Relaxed structures: GaSb/In0.6875Ga0.3125As0.5625Sb0.4375 on GaSb(001)

Each layer is strained to the substrate's lattice, and an alloy is one quasirandom cell.

A superlattice of the two layers (As15Ga30In18Sb33), relaxed in r2SCAN:
96
Lattice="8.6394 0 0 0 8.6394 0 0 0 36.8602" pbc="T T T"
Ga 8.617 4.328 0.749
Ga 4.348 0.069 0.797
Ga 4.328 4.237 0.766
Ga 8.591 8.616 0.758
Sb 6.479 0.01 2.338
Sb 2.15 4.317 2.267
Sb 6.476 4.299 2.303
Sb 2.144 8.629 2.262
Ga 2.134 2.149 3.794
Ga 2.162 6.476 3.798
Ga 6.467 6.466 3.818
Ga 6.495 2.164 3.852
Sb 4.302 2.159 5.33
Sb 0 6.474 5.331
Sb 4.311 6.475 5.342
Sb 0.009 2.161 5.366
Ga 4.314 0.001 6.862
Ga 0.003 4.326 6.874
Ga 4.313 4.315 6.864
Ga 0.002 8.629 6.869
Sb 2.16 4.323 8.397
Sb 6.476 4.321 8.393
Sb 2.159 8.635 8.397
Sb 6.477 8.636 8.392
Ga 2.159 2.161 9.917
Ga 6.479 2.159 9.92
Ga 2.161 6.477 9.925
Ga 6.477 6.48 9.927
Sb 0.003 2.162 11.445
Sb 4.316 2.163 11.444
Sb 0.004 6.479 11.455
Sb 4.315 6.478 11.453
Ga 0.014 0.006 12.976
Ga 4.309 0.003 12.97
Ga 0.001 4.316 12.982
Ga 4.319 4.318 12.98
Sb 2.166 0.015 14.527
Sb 6.478 0.004 14.471
Sb 2.161 4.313 14.515
Sb 6.479 4.319 14.505
Ga 6.468 2.143 16.014
Ga 2.159 6.476 16.038
Ga 6.485 6.501 16.007
Ga 2.174 2.173 16.082
Sb 4.337 6.488 17.525
Sb 8.628 6.501 17.542
Sb 8.607 2.148 17.55
Sb 4.357 2.163 17.588
In 8.619 0.003 19.332
In 8.539 4.327 19.269
In 4.443 4.36 19.305
In 4.344 8.612 19.315
As 2.172 0.016 20.805
Sb 2.157 4.32 20.888
As 6.508 4.423 20.941
As 6.472 8.56 20.879
Ga 6.538 6.525 22.309
In 6.462 2.144 22.352
In 2.098 6.621 22.445
In 2.199 2.035 22.477
As 8.489 6.63 23.829
As 8.607 2.039 23.864
As 4.372 2.123 23.996
Sb 4.462 6.509 23.962
In 8.601 4.334 25.189
Ga 8.508 0.027 25.294
Ga 4.468 0.1 25.447
Ga 4.375 4.211 25.353
Sb 2.119 0.011 26.741
As 6.542 0.114 26.834
Sb 2.206 4.309 26.823
Sb 6.455 4.213 26.944
Ga 6.571 2.022 28.416
In 6.539 6.617 28.388
In 2.064 2.131 28.545
In 2.072 6.506 28.507
Sb 4.464 2.085 30.02
As 8.483 2.107 29.972
As 8.583 6.516 30.036
Sb 4.348 6.54 30.084
In 8.487 4.296 31.47
In 8.584 0.011 31.608
In 4.505 4.307 31.693
In 4.354 0.003 31.868
Sb 2.111 4.266 33.097
As 2.078 0.044 33.185
As 6.573 4.4 33.299
As 6.554 8.557 33.321
In 2.026 6.542 34.686
Ga 6.601 6.48 34.692
In 2.122 2.091 34.826
In 6.521 2.161 34.763
Sb 4.402 6.484 36.178
As 8.538 6.479 36.247
As 4.335 2.14 36.281
As 8.622 2.148 36.354
